Relaxed crystal structures

RuSi64 (P-43m), relaxed in r2SCAN:
{"group": "P-43m", "cell": {"a": 10.895}, "sites": [["Ru", "1a", 0, 0, 0], ["Si", "4e", 0.1294, 0.1294, 0.1294], ["Si", "4e", 0.2526, 0.2526, 0.2526], ["Si", "4e", 0.6249, 0.6249, 0.6249], ["Si", "4e", 0.7497, 0.7497, 0.7497], ["Si", "6f", 0.2501, 0, 0], ["Si", "6g", 0.2501, 0.5, 0.5], ["Si", "12h", 0.2496, 0.5, 0], ["Si", "12i", 0.1252, 0.1252, 0.6258], ["Si", "12i", 0.3756, 0.3756, 0.1245]]}

Tc2Ru12Rh2Si16H (I4mm), no spin, relaxed in r2SCAN:
{"group": "I4mm", "cell": {"a": 8.272, "c": 11.801}, "sites": [["H", "2a", 0, 0, 0.1256], ["Rh", "2a", 0, 0, 0.9823], ["Ru", "2a", 0, 0, 0.264], ["Rh", "2a", 0, 0, 0.5041], ["Ru", "2a", 0, 0, 0.744], ["Ru", "4b", 0, 0.5, 0], ["Tc", "4b", 0, 0.5, 0.2511], ["Ru", "8c", 0.2481, 0.2481, 0.0001], ["Ru", "8c", 0.2487, 0.2487, 0.25], ["Si", "8d", 0.2611, 0, 0.1275], ["Si", "8d", 0.2547, 0, 0.3753], ["Si", "8d", 0.2527, 0, 0.6271], ["Si", "8d", 0.2544, 0, 0.8714]]}

Re2GeSi2 (I4/mmm), no spin, relaxed in r2SCAN:
{"group": "I4/mmm", "cell": {"a": 3.121, "c": 13.845}, "sites": [["Re", "4e", 0, 0, 0.385], ["Ge", "2a", 0, 0, 0], ["Si", "4e", 0, 0, 0.2007]]}

W2ReSi6 (C222), relaxed in r2SCAN:
{"group": "C222", "cell": {"a": 4.531, "b": 7.966, "c": 6.623}, "sites": [["Re", "2a", 0, 0, 0], ["W", "4k", 0.25, 0.25, 0.3343], ["Si", "4g", 0, 0.3375, 0], ["Si", "8l", 0.2459, 0.5821, 0.3323]]}

WSi2 (P6422), no spin, relaxed in r2SCAN:
{"group": "P6_422", "cell": {"a": 4.58, "c": 6.609}, "sites": [["W", "3c", 0.5, 0, 0], ["Si", "6i", 0.1636, 0.3272, 0]]}

W2ReSi6 (C2/m), relaxed in r2SCAN:
{"group": "C2/m", "cell": {"a": 13.565, "b": 4.523, "c": 4.504, "beta": 120.13}, "sites": [["Re", "2a", 0, 0, 0], ["W", "4i", 0.334, 0, 0.002], ["Si", "4i", 0.1116, 0, 0.6691], ["Si", "4i", 0.4449, 0, 0.6678], ["Si", "4i", 0.7773, 0, 0.6659]]}
